Relaxed structures: Im-3m Ta(110) on C2/m Zn2V2O7(110)

7 cells of Ta(110) on 2 of Zn2V2O7(110), with [1-1-3] along [1-10]; the film is strained by +1.5% and −4.1% in the plane and +1.9% along its normal. The learned potential PET-MAD placed the film on the substrate, for up to three pairs of terminations. DFT then relaxed up to 6 Å on each side of the interface, with the rest of the substrate held and the rest of the film rigid, and the same atoms of each slab alone.

The interface (O56Ta35V16Zn16), relaxed in r2SCAN+rVV10:
123
Lattice="-0.7805 5.263 0 -9.9352 0 0 0 0 44.8" pbc="T T F"
O -5.364 2.389 7.297
O -0.397 2.389 7.297
O -7.232 0.078 7.428
O -2.264 0.078 7.428
Zn -8.936 3.667 7.937
Zn -3.969 3.667 7.937
V -6.466 1.421 8.151
V -1.498 1.421 8.151
O -7.625 2.457 8.905
O -2.657 2.457 8.905
O -5.518 0.749 9.467
O -0.551 0.749 9.467
O -9.555 3.949 9.791
O -4.587 3.949 9.791
V -10.484 5.051 10.677
V -5.516 5.051 10.677
Zn -8.112 2.77 10.933
Zn -3.144 2.77 10.933
O -8.781 0.965 11.479
O -3.814 0.965 11.479
O -6.872 4.314 11.51
O -1.905 4.314 11.51
O -9.359 3.763 12.338
O -4.392 3.763 12.338
O -6.622 1.865 12.476
O -1.654 1.865 12.476
Zn -7.309 0.043 12.884
Zn -2.341 0.043 12.884
V -5.703 3.072 13.244
V -0.735 3.072 13.244
O -6.622 4.16 14.173
O -1.654 4.16 14.173
O -9.793 2.174 14.459
O -4.825 2.174 14.459
O -7.997 0.188 14.745
O -3.029 0.188 14.745
V -8.915 1.276 15.674
V -3.948 1.276 15.674
Zn -7.309 4.305 16.034
Zn -2.341 4.305 16.034
O -7.997 2.483 16.442
O -3.029 2.483 16.442
O -5.273 0.594 16.598
O -0.305 0.594 16.598
O -7.784 0.036 17.352
O -2.817 0.036 17.352
O -5.841 3.41 17.508
O -0.874 3.41 17.508
Zn -6.529 1.587 17.915
Zn -1.561 1.587 17.915
V -9.89 4.617 18.275
V -4.923 4.617 18.275
O -5.061 0.442 19.204
O -0.093 0.442 19.204
O -9.012 3.719 19.49
O -4.045 3.719 19.49
O -7.216 1.733 19.777
O -2.249 1.733 19.777
V -8.135 2.821 20.706
V -3.167 2.821 20.706
Zn -5.748 0.587 21.066
Zn -0.78 0.587 21.066
O -2.087 3.925 21.499
O -7.224 4.044 21.451
O -4.373 2.038 21.678
O -9.462 2.092 21.691
O -7.042 1.601 22.283
O -4.886 4.804 22.272
O -1.935 1.297 22.651
Zn -5.83 3.114 22.856
Zn -0.837 3.169 22.958
O -9.891 4.984 23.055
V -3.491 0.788 23.215
V -8.372 1.163 23.409
O -4.844 1.758 24.061
O -9.323 2.386 24.306
O -6.655 3.95 24.491
O -2.018 3.176 24.669
O -7.218 0.971 24.772
O -4.199 5.159 24.833
V -5.483 0.297 24.973
V -2.879 4.221 25.729
Zn -7.61 2.746 25.798
Zn -0.607 2.323 25.862
O -1.022 0.351 26.018
O -5.387 0.442 26.835
O -4.338 3.443 26.833
O -9.023 5.09 27.014
Ta -1.175 0.659 28.003
Ta -5.598 2.195 28.055
Ta -10.089 3.749 28.145
Ta -7.38 4.462 28.142
Ta -8.39 1.497 28.169
Ta -2.813 2.866 28.185
Ta -4.593 5.11 28.154
Ta -6.149 0.716 30.477
Ta -3.421 1.433 30.505
Ta -0.699 2.211 30.502
Ta -7.921 2.98 30.505
Ta -5.189 3.704 30.479
Ta -2.441 4.447 30.499
Ta -9.66 5.235 30.52
Ta -1.219 0.718 32.87
Ta -8.427 1.469 32.87
Ta -5.7 2.221 32.87
Ta -2.972 2.973 32.87
Ta -10.181 3.725 32.87
Ta -7.453 4.477 32.87
Ta -4.726 5.229 32.87
Ta -6.186 0.716 35.264
Ta -3.458 1.468 35.264
Ta -0.731 2.22 35.264
Ta -7.939 2.972 35.264
Ta -5.212 3.724 35.264
Ta -2.485 4.476 35.264
Ta -9.693 5.228 35.264
Ta -1.216 0.714 37.521
Ta -8.425 1.466 37.521
Ta -5.697 2.218 37.521
Ta -2.97 2.97 37.521
Ta -10.178 3.722 37.521
Ta -7.451 4.473 37.521
Ta -4.724 5.225 37.521

The strained slab of Im-3m Ta(110) alone (Ta35), relaxed in r2SCAN+rVV10:
35
Lattice="-0.7805 5.263 0 -9.9352 0 0 0 0 22.4" pbc="T T F"
Ta -1.175 0.692 6.537
Ta -8.384 1.444 6.537
Ta -5.656 2.195 6.537
Ta -2.929 2.947 6.537
Ta -10.137 3.699 6.537
Ta -7.41 4.451 6.537
Ta -4.683 5.203 6.537
Ta -6.143 0.692 8.839
Ta -3.416 1.444 8.839
Ta -0.689 2.195 8.839
Ta -7.897 2.947 8.839
Ta -5.17 3.699 8.839
Ta -2.443 4.451 8.839
Ta -9.651 5.203 8.839
Ta -1.175 0.692 11.198
Ta -8.383 1.443 11.198
Ta -5.656 2.195 11.198
Ta -2.929 2.947 11.198
Ta -10.137 3.699 11.198
Ta -7.41 4.451 11.198
Ta -4.683 5.203 11.198
Ta -6.142 0.69 13.593
Ta -3.415 1.442 13.593
Ta -0.688 2.194 13.593
Ta -7.896 2.946 13.593
Ta -5.169 3.698 13.593
Ta -2.442 4.45 13.593
Ta -9.65 5.202 13.593
Ta -1.173 0.688 15.849
Ta -8.381 1.44 15.849
Ta -5.654 2.192 15.849
Ta -2.927 2.944 15.849
Ta -10.135 3.696 15.849
Ta -7.408 4.447 15.849
Ta -4.681 5.199 15.849
